Relaxed point defects in Zr2Cu2GeSi (P21/m)

Each is one defect in a periodic cell, named by the atoms that it adds and removes. Nearby atoms may have rearranged, and its site needn't be the most stable one. Unless it was free, the lattice is the bulk crystal's, which may come from another functional.

One Zr vacancy (Cu16Ge8Si8Zr15), relaxed in r2SCAN:
47
Lattice="-6.5224 0 -7.325 6.5557 0 -7.3091 -6.5391 -7.909 -0.008" pbc="T T T"
Cu -5.374 -6.92 -14.028
Zr -3.319 -4.941 -13.179
Zr -0.027 -0.988 -12.387
Si -4.704 -6.92 -11.727
Si -4.7 -2.969 -11.71
Cu -2.156 -2.956 -11.498
Cu -4.341 -0.982 -10.463
Cu -4.28 -4.971 -10.449
Cu 2.259 -0.961 -10.441
Si -1.796 -0.974 -10.254
Si -1.814 -4.931 -10.246
Zr -6.447 -6.92 -9.563
Zr -6.468 -2.968 -9.574
Zr 0.071 -2.963 -9.566
Zr -9.725 -6.92 -8.781
Zr -3.187 -2.93 -8.773
Ge -5.01 -4.963 -8.089
Ge -5.082 -0.988 -8.054
Ge 1.529 -0.969 -8.081
Ge 1.457 -4.944 -8.046
Cu -7.647 -4.949 -7.927
Cu -1.15 -4.931 -7.925
Cu -1.108 -0.983 -7.919
Cu -5.367 -6.92 -6.745
Cu -5.413 -2.977 -6.729
Cu 1.126 -2.954 -6.721
Ge -7.999 -6.92 -6.558
Ge -1.447 -6.92 -6.601
Ge -7.98 -2.979 -6.582
Ge -1.441 -2.953 -6.574
Zr -3.333 -4.931 -5.866
Zr -3.336 -0.991 -5.862
Zr 3.206 -1.001 -5.858
Zr -6.599 -4.971 -5.063
Zr -0.044 -4.944 -5.07
Zr -0.06 -0.961 -5.055
Si -4.714 -6.92 -4.383
Si -4.717 -2.962 -4.393
Cu -2.162 -6.92 -4.198
Cu -2.173 -2.976 -4.181
Cu -8.817 -6.92 -4.072
Cu -4.357 -4.95 -3.146
Si -1.812 -4.957 -2.937
Si -1.83 -1 -2.929
Zr -6.514 -6.92 -2.238
Zr -3.203 -3.002 -1.456
Cu -1.167 -1 -0.608

One Cu vacancy (Cu15Ge8Si8Zr16), relaxed in r2SCAN:
47
Lattice="-6.5224 0 -7.325 6.5557 0 -7.3091 -6.5391 -7.909 -0.008" pbc="T T T"
Zr -3.3 -4.945 -13.165
Zr 0.003 -0.928 -12.435
Si -4.667 -6.92 -11.697
Si -4.691 -2.975 -11.702
Cu -2.134 -2.963 -11.506
Cu -4.336 -1 -10.452
Cu -4.339 -4.94 -10.447
Cu 2.2 -0.992 -10.439
Si -1.796 -4.939 -10.252
Si -1.789 -0.99 -10.28
Zr -6.468 -6.92 -9.578
Zr -6.454 -2.962 -9.568
Zr 0.085 -2.97 -9.56
Zr -9.742 -6.92 -8.799
Zr -3.201 -6.92 -8.795
Zr -3.186 -2.965 -8.783
Ge 1.463 -5.02 -7.999
Cu -7.677 -4.944 -7.954
Ge -5.082 -4.937 -8.05
Ge 1.458 -0.994 -8.042
Ge -5.076 -0.912 -8.007
Cu -1.114 -4.955 -7.923
Cu -1.138 -0.988 -7.946
Cu -5.384 -6.92 -6.709
Cu 1.172 -2.99 -6.711
Cu -5.367 -2.942 -6.719
Ge -7.988 -6.92 -6.603
Ge -1.471 -6.92 -6.591
Ge -7.966 -2.965 -6.598
Ge -1.427 -2.967 -6.59
Zr -3.332 -4.928 -5.862
Zr 3.207 -1.004 -5.854
Zr -3.316 -0.987 -5.848
Zr -0.014 -5.004 -5.118
Zr -6.578 -4.937 -5.079
Zr -0.039 -0.995 -5.071
Si -4.709 -6.92 -4.373
Si -4.708 -2.957 -4.385
Cu -8.681 -6.92 -4.186
Cu -2.188 -6.92 -4.188
Cu -2.151 -2.968 -4.189
Cu -4.353 -4.932 -3.135
Si -1.805 -4.941 -2.963
Si -1.813 -0.993 -2.935
Zr -6.469 -6.92 -2.23
Zr -3.203 -2.966 -1.466
Cu -1.13 -0.976 -0.606

One Ge vacancy (Cu16Ge7Si8Zr16), relaxed in r2SCAN:
47
Lattice="-6.5224 0 -7.325 6.5557 0 -7.3091 -6.5391 -7.909 -0.008" pbc="T T T"
Cu -5.313 -6.92 -14.015
Zr -3.3 -4.932 -13.156
Zr -0.024 -0.984 -12.381
Si -4.671 -6.92 -11.704
Si -4.699 -2.948 -11.706
Cu -2.154 -2.948 -11.499
Cu -4.342 -4.932 -10.453
Cu -4.32 -0.944 -10.466
Cu 2.197 -1 -10.445
Si -1.821 -4.942 -10.273
Si -1.792 -0.975 -10.237
Zr -6.447 -6.92 -9.589
Zr -6.464 -2.955 -9.585
Zr 0.075 -2.976 -9.577
Zr -3.176 -6.92 -8.779
Zr -3.177 -2.937 -8.772
Zr -9.664 -6.92 -8.69
Ge 1.457 -4.962 -8.056
Ge -5.084 -4.933 -8.062
Ge -5.082 -0.97 -8.064
Ge 1.455 -0.999 -8.054
Cu -7.644 -5.075 -7.858
Cu -1.141 -4.936 -7.94
Cu -1.105 -0.857 -7.85
Cu -5.449 -6.92 -6.782
Cu 1.176 -2.983 -6.711
Cu -5.363 -2.949 -6.719
Ge -1.415 -6.92 -6.588
Ge -7.957 -2.99 -6.606
Ge -1.418 -2.941 -6.598
Zr -3.319 -4.94 -5.881
Zr 3.22 -0.992 -5.873
Zr -3.316 -0.999 -5.839
Zr -6.608 -4.957 -5.104
Zr -0.04 -4.948 -5.064
Zr -0.069 -0.975 -5.096
Si -4.739 -6.92 -4.45
Si -4.715 -2.983 -4.389
Cu -8.729 -6.92 -4.223
Cu -2.209 -6.92 -4.168
Cu -2.171 -2.984 -4.182
Cu -4.336 -4.987 -3.149
Si -1.838 -0.99 -2.956
Si -1.809 -4.956 -2.92
Zr -6.502 -6.92 -2.307
Zr -3.194 -2.995 -1.455
Cu -1.158 -0.996 -0.622

One Si vacancy (Cu16Ge8Si7Zr16, net moment 0.7 μB), relaxed in r2SCAN:
47
Lattice="-6.5224 0 -7.325 6.5557 0 -7.3091 -6.5391 -7.909 -0.008" pbc="T T T"
Cu -5.379 -6.92 -14.01
Zr -3.33 -4.955 -13.162
Zr -0.028 -1.016 -12.41
Si -4.68 -2.986 -11.695
Cu -2.161 -2.957 -11.487
Cu -4.285 -5.036 -10.517
Cu -4.327 -0.998 -10.461
Cu 2.254 -0.896 -10.509
Si -1.807 -4.938 -10.254
Si -1.797 -0.976 -10.258
Zr -6.394 -6.92 -9.686
Zr -6.452 -2.99 -9.58
Zr 0.087 -2.941 -9.572
Zr -3.179 -2.951 -8.762
Zr -9.739 -6.92 -8.748
Zr -3.159 -6.92 -8.742
Ge -5.066 -4.957 -8.081
Ge -5.095 -0.992 -8.056
Ge 1.473 -0.975 -8.073
Ge 1.444 -4.94 -8.048
Cu -7.656 -4.991 -7.942
Cu -1.137 -4.933 -7.933
Cu -1.117 -0.941 -7.934
Cu -5.387 -6.92 -6.713
Cu -5.362 -2.984 -6.714
Cu 1.178 -2.947 -6.706
Ge -1.405 -6.92 -6.565
Ge -7.978 -2.987 -6.585
Ge -1.439 -2.945 -6.577
Ge -7.996 -6.92 -6.528
Zr -3.315 -4.949 -5.869
Zr 3.224 -0.983 -5.861
Zr -3.347 -0.977 -5.845
Zr -6.579 -4.94 -5.062
Zr -0.045 -4.916 -5.093
Zr -0.04 -0.992 -5.054
Si -4.694 -6.92 -4.376
Si -4.697 -2.945 -4.378
Cu -2.161 -6.92 -4.179
Cu -2.178 -2.975 -4.17
Cu -8.787 -6.92 -4.114
Cu -4.344 -4.934 -3.144
Si -1.813 -4.956 -2.941
Si -1.823 -0.994 -2.937
Zr -6.466 -6.92 -2.258
Zr -3.196 -2.981 -1.445
Cu -1.154 -0.999 -0.616
